Relaxed surfaces of CdAl2S4 (Fd-3m)

Miller indices refer to the conventional cell with roughly a = 10.2 Å. A slab's termination, or an adsorbate's site, needn't be the most stable one. Unless it was free, the lattice is the bulk crystal's, which may come from another functional.

A (311) slab (16 Al, 8 Cd and 32 S atoms), relaxed in r2SCAN with the first 22 atoms held:
56
Lattice="7.2829 0 0 -3.6415 12.0773 0 0 0 26.8018" pbc="T T F"
Al 1.821 2.745 11.205
Al 0 8.784 11.205
Al 3.641 8.784 11.205
Cd 5.462 0.549 11.593
S -1.821 10.305 11.759
S 1.821 10.179 12.026
S 0.209 4.329 12.115
S 3.433 4.329 12.115
Al 1.821 6.039 12.758
S 0.209 7.749 13.401
S 3.433 7.749 13.401
S 1.821 1.899 13.49
S 5.462 1.773 13.757
Cd -1.821 11.528 13.923
Al 0 3.294 14.311
Al 3.641 3.294 14.311
Al 1.821 9.332 14.311
Cd -1.821 7.137 14.699
S 1.821 4.815 14.865
S 5.462 4.689 15.132
S 0.209 10.916 15.221
S 3.433 10.916 15.221
S 4.314 7.036 6.907
S 5.393 0.937 7.042
S 1.759 0.696 7.476
Cd 1.685 10.772 7.868
Al -0.095 2.002 8.239
Al 3.651 2.055 8.269
Al -2.125 8.293 8.437
S 5.476 3.609 8.458
Cd 2.811 5.967 8.524
S 1.903 3.64 8.823
S -0.31 9.728 8.873
S 3.707 9.957 9.061
Al -1.861 11.57 9.59
S 3.412 1.077 10.341
S 0.218 1.161 10.359
S 1.847 7.25 10.546
S -1.836 7.318 10.475
Cd 5.48 4.694 10.696
Al 5.365 0.455 16.042
S -0.254 2.164 16.524
S 3.827 2.277 16.579
S 1.873 8.422 16.61
S -1.849 8.339 16.851
Cd 2.182 5.978 17.224
Al 5.606 3.988 17.312
Al 3.558 10.012 17.319
Cd 1.813 1.134 17.478
Al 0.001 9.712 17.833
S 1.761 11.346 18.128
S 0.089 5.043 18.302
Al -1.235 6.86 18.546
S -1.959 11.027 18.468
S 4.23 5.356 18.567
S -0.083 8.359 19.663

A (311) slab (32 Al, 16 Cd and 64 S atoms), relaxed in r2SCAN:
112
Lattice="12.6144 0 0 4.2048 13.9457 0 0 0 26.8018" pbc="T T F"
S 8.49 1.762 7.563
S 11.064 12.599 7.631
S 8.877 5.46 7.679
S 3.684 8.227 7.822
S 0.807 1.408 7.872
S 10.046 8.561 7.864
Al 8.209 7.497 8.033
S 2.037 4.87 8.09
S 4.263 11.899 8.135
Cd 10.966 2.151 8.177
Cd 14.194 9.014 8.715
S 3.719 0.798 8.931
Al 2.394 2.673 8.857
Cd 7.508 3.602 8.925
Al 3.797 6.147 8.868
Al 5.95 13.414 8.929
Al 12.446 13.777 8.854
Al 10.571 6.391 9.01
Al 5.226 9.976 8.97
Cd 9.859 10.98 8.981
S 6.378 7.88 9.118
S 5.155 4.386 9.478
S 7.206 11.301 9.482
S 11.485 4.27 9.617
S 12.587 7.356 9.674
S 13.706 11.128 9.744
S 10.408 0.277 9.777
Al 13.589 5.279 10.28
Al 15.708 12.21 10.303
S 2.162 3.353 11.033
S 3.066 6.4 11.02
Cd 5.02 0.434 11.065
S 9.674 6.609 11.129
S 4.397 10.269 11.082
S 5.14 13.351 11.086
S 11.689 13.621 11.075
S 8.475 3.117 11.281
S 10.632 10.116 11.311
Cd 7.3 7.376 11.432
Al 4.323 4.443 11.761
Al 10.445 4.355 11.848
Al 6.437 11.456 11.835
Al 9.398 0.883 11.895
Al 11.562 7.925 11.912
Al 12.613 11.33 11.864
Cd 0.969 1.57 12.296
Cd 3.118 8.537 12.327
S 12.417 5.691 12.386
S 14.514 12.638 12.456
S 11.246 2.25 12.676
S 5.244 2.432 12.657
S 6.215 5.56 12.726
S 8.354 12.578 12.696
S 13.399 9.208 12.757
S 7.415 9.458 12.75
Al 7.324 3.424 13.383
Al 9.495 10.521 13.419
S 3.42 4.738 14.045
S 8.465 1.367 14.106
S 9.404 4.488 14.052
S 10.605 8.386 14.076
S 11.576 11.514 14.145
S 5.573 11.696 14.126
S 2.306 1.308 14.346
S 4.403 8.255 14.415
Cd 13.701 5.409 14.474
Cd 15.85 12.376 14.506
Al 4.207 2.616 14.938
Al 5.257 6.021 14.89
Al 7.422 13.063 14.906
Al 10.383 2.49 14.967
Al 12.496 9.503 15.041
Al 6.375 9.59 14.954
Cd 9.519 6.57 15.37
S 6.187 3.83 15.49
S 8.344 10.829 15.521
S 5.13 0.324 15.727
S 11.679 0.594 15.716
S 12.422 3.677 15.72
S 7.145 7.337 15.673
Cd 11.799 13.512 15.736
S 13.753 7.545 15.782
S 14.657 10.593 15.769
Al 1.111 1.736 16.499
Al 3.23 8.666 16.522
S 6.411 13.669 17.025
S 3.113 2.818 17.058
S 4.232 6.59 17.128
S 5.334 9.675 17.185
S 9.613 2.645 17.32
S 11.664 9.559 17.323
S 10.441 6.065 17.684
Cd 6.96 2.966 17.821
Al 11.593 3.97 17.832
Al 6.248 7.555 17.792
Al 4.373 0.169 17.948
Al 10.87 0.532 17.873
Al 13.022 7.798 17.934
Cd 9.312 10.344 17.876
Al 14.425 11.273 17.944
S 13.1 13.147 17.871
Cd 2.625 4.932 18.087
Cd 5.853 11.795 18.625
S 12.556 2.047 18.667
S 14.782 9.076 18.712
Al 8.61 6.449 18.769
S 6.773 5.385 18.938
S 16.012 12.538 18.929
S 13.135 5.719 18.979
S 7.943 8.486 19.123
S 5.755 1.347 19.171
S 8.329 12.184 19.238

A (311) slab (16 Al, 8 Cd and 32 S atoms), relaxed in r2SCAN with the first 20 atoms held:
56
Lattice="7.2829 0 0 -3.6415 12.0773 0 0 0 27.6226" pbc="T T F"
Cd 5.462 0.549 11.504
S -1.821 10.305 11.67
S 1.821 10.179 11.937
S 0.209 4.329 12.026
S 3.433 4.329 12.026
Al 1.821 6.039 12.669
S 0.209 7.749 13.312
S 3.433 7.749 13.312
S 1.821 1.899 13.401
S 5.462 1.773 13.668
Cd -1.821 11.528 13.834
Al 0 3.294 14.222
Al 3.641 3.294 14.222
Al 1.821 9.332 14.222
Cd -1.821 7.137 14.61
S 1.821 4.815 14.776
S 5.462 4.689 15.043
S 0.209 10.916 15.132
S 3.433 10.916 15.132
Al 5.462 0.549 15.774
S 5.462 0.964 6.925
S 1.821 0.593 7.39
S 1.821 3.566 7.793
Al -0.062 2.041 8.063
Al 3.703 2.041 8.063
Cd 1.821 10.968 8.19
S 5.462 3.669 8.378
Cd 1.821 5.647 8.855
S -0.166 9.822 8.905
S 3.807 9.822 8.905
Al -1.821 11.387 9.354
S 0.241 1.241 10.246
S 3.401 1.241 10.246
S -1.821 7.344 10.426
Cd 5.462 4.885 10.522
S 1.821 7.271 10.556
Al -0.092 8.806 11.015
Al 3.733 8.806 11.015
Al 1.821 2.669 11.261
S -0.267 2.306 16.495
S 3.908 2.306 16.495
S 1.821 8.392 16.494
S -1.821 8.483 16.708
Cd 1.821 5.911 17.062
Al 5.462 4.109 17.224
Al 0.173 9.881 17.313
Al 3.468 9.881 17.313
Cd 1.821 1.609 17.448
S 1.821 11.429 17.972
S -1.821 11.337 18.191
S -0.261 5.334 18.381
S 3.903 5.334 18.381
Al -1.821 7.067 18.528
S -0.031 8.588 19.547
S 3.672 8.588 19.547
Al -1.821 9.738 19.672

A (100) slab (16 Al, 8 Cd and 32 S atoms), relaxed in r2SCAN with the first 26 atoms held:
56
Lattice="7.2829 0 0 0 14.5658 0 0 0 24.6796" pbc="T T F"
S 1.612 1.821 10.905
S 5.671 1.821 10.905
S 1.612 9.104 10.905
S 5.671 9.104 10.905
Al 0 0 11.052
Al 0 3.641 11.052
Al 0 7.283 11.052
Al 0 10.924 11.052
S 1.612 5.462 11.2
S 5.671 5.462 11.2
S 1.612 12.745 11.2
S 5.671 12.745 11.2
Cd 3.641 1.821 12.34
Cd 3.641 9.104 12.34
S 0 3.85 13.48
S 0 7.074 13.48
S 0 11.133 13.48
S 0 14.357 13.48
Al 1.821 5.462 13.627
Al 5.462 5.462 13.627
Al 1.821 12.745 13.627
Al 5.462 12.745 13.627
S 3.641 3.85 13.775
S 3.641 7.074 13.775
S 3.641 11.133 13.775
S 3.641 14.357 13.775
Cd 0 12.745 7.863
S 3.641 3.468 8.106
S 3.641 7.457 8.106
S 3.641 0.363 8.212
S 3.641 10.562 8.212
S 0 0.434 8.383
S 0 10.491 8.383
Al 1.939 2.005 8.646
Al 5.344 2.005 8.646
S 0 3.474 8.588
S 0 7.451 8.588
Al 1.939 8.92 8.646
Al 5.344 8.92 8.646
Cd 3.641 12.745 9.512
Cd 3.641 5.462 9.645
Cd 0 1.923 15.108
Cd 0 9.001 15.108
Al 3.641 0.365 15.998
Al 3.641 10.56 15.998
Al 3.641 3.763 16.051
S 1.982 5.462 16.134
S 5.301 5.462 16.134
Al 3.641 7.161 16.051
S 2.207 12.745 16.183
S 5.076 12.745 16.183
S 2.077 1.896 16.538
S 5.206 1.896 16.538
S 2.077 9.029 16.538
S 5.206 9.029 16.538
Cd 0 12.745 16.822

A (110) slab (12 Al, 6 Cd and 24 S atoms), relaxed in r2SCAN with the first 14 atoms held:
42
Lattice="7.2829 0 0 0 10.2996 0 0 0 23.6923" pbc="T T F"
S 5.462 5.002 10.831
S 1.821 5.297 10.831
Al 5.462 2.575 11.04
Al 1.821 7.725 11.04
S 5.462 0.148 11.249
S 1.821 10.152 11.249
Al 0 0 12.861
Al 3.641 0 12.861
S 3.85 2.427 12.861
S 7.074 2.427 12.861
Cd 1.821 3.862 12.861
Cd 5.462 6.437 12.861
S 0.209 7.872 12.861
S 3.433 7.872 12.861
S 5.462 0.752 6.853
S 1.821 9.547 6.853
S 5.462 4.906 7.563
S 1.821 5.394 7.563
Al 5.462 2.625 7.942
Al 1.821 7.674 7.942
Cd 1.821 0.852 8.693
Cd 5.462 9.448 8.693
Al 0 5.15 9.126
Al 3.641 5.15 9.126
S 3.672 2.678 9.408
S 7.252 2.678 9.408
S 0.031 7.622 9.408
S 3.611 7.622 9.408
S 5.462 0.143 14.592
S 1.821 10.157 14.592
Al 5.462 2.546 14.714
S 5.462 4.947 14.748
S 1.821 5.352 14.748
Al 1.821 7.754 14.714
Cd 1.821 1.881 15.974
Cd 5.462 8.419 15.974
Al 0 5.15 16.066
Al 3.641 5.15 16.066
S 3.867 2.996 16.686
S 7.058 2.996 16.686
S 0.225 7.304 16.686
S 3.416 7.304 16.686

A (210) slab (20 Al, 10 Cd and 40 S atoms), relaxed in r2SCAN with the first 28 atoms held:
70
Lattice="10.2996 0 0 -5.1498 11.5153 0 0 0 25.5175" pbc="T T F"
Cd 9.012 1.727 10.645
S 5.297 5.692 11.022
Al 5.15 0 11.22
S 2.722 0.198 11.154
Al -2.575 5.758 11.22
S 2.427 11.317 11.286
S -0.148 5.824 11.418
Cd -3.862 9.788 11.796
S 5.002 2.237 12.174
S 2.427 8.259 12.306
Al 2.575 2.303 12.372
S -2.427 7.863 12.438
Al 0 8.061 12.372
S 0.148 2.369 12.57
Cd 3.862 6.333 12.948
S 0.148 10.298 13.325
Al 0 4.606 13.523
S 7.872 4.804 13.457
Al 2.575 10.364 13.523
S 2.427 4.408 13.589
S 5.002 10.43 13.721
Cd 6.437 2.879 14.099
S -0.148 6.843 14.477
S 2.427 1.35 14.609
S 7.872 0.954 14.741
Al 0 1.152 14.675
Al -2.575 6.909 14.675
S 5.297 6.975 14.873
S 3.439 10.539 6.711
S -0.653 4.841 7.197
S -2.861 10.972 7.466
S 5.398 4.732 7.792
Cd 6.989 0.255 7.91
Al 5.179 10.865 8.04
Al 7.698 4.941 8.124
Cd -1.721 9.137 8.596
S 0.169 1.488 8.655
S 2.745 7.166 8.75
S 5.093 1.221 9.026
Al 4.98 6.709 9.024
S -2.912 7.026 9.038
Al 2.407 1.175 9.102
Cd 0.935 5.252 9.1
S 4.948 9.265 9.718
S 2.743 3.326 9.927
Al 5.141 3.49 9.986
S 7.548 3.681 10.061
S 0.195 9.324 10.122
Al 2.628 8.989 10.181
Cd -1.263 11.001 15.393
S 0.173 3.375 15.692
S -2.768 9.021 15.758
S 2.691 9.27 15.775
S 5.047 3.54 16.043
Al 5.084 9.247 16.021
Al 2.641 3.351 16.246
S 7.462 5.709 16.809
Al 2.619 11.498 16.83
Al 4.998 5.936 16.85
Cd 1.002 7.428 16.864
S 4.979 11.452 16.862
S 2.774 5.54 17.151
S 0.347 11.185 17.228
Cd 8.63 3.551 17.32
Al 5.129 1.846 17.651
Al -2.588 7.804 17.723
S 2.979 2.078 18.11
S 5.401 7.942 18.076
S 7.366 1.812 18.409
S -0.647 7.902 18.67
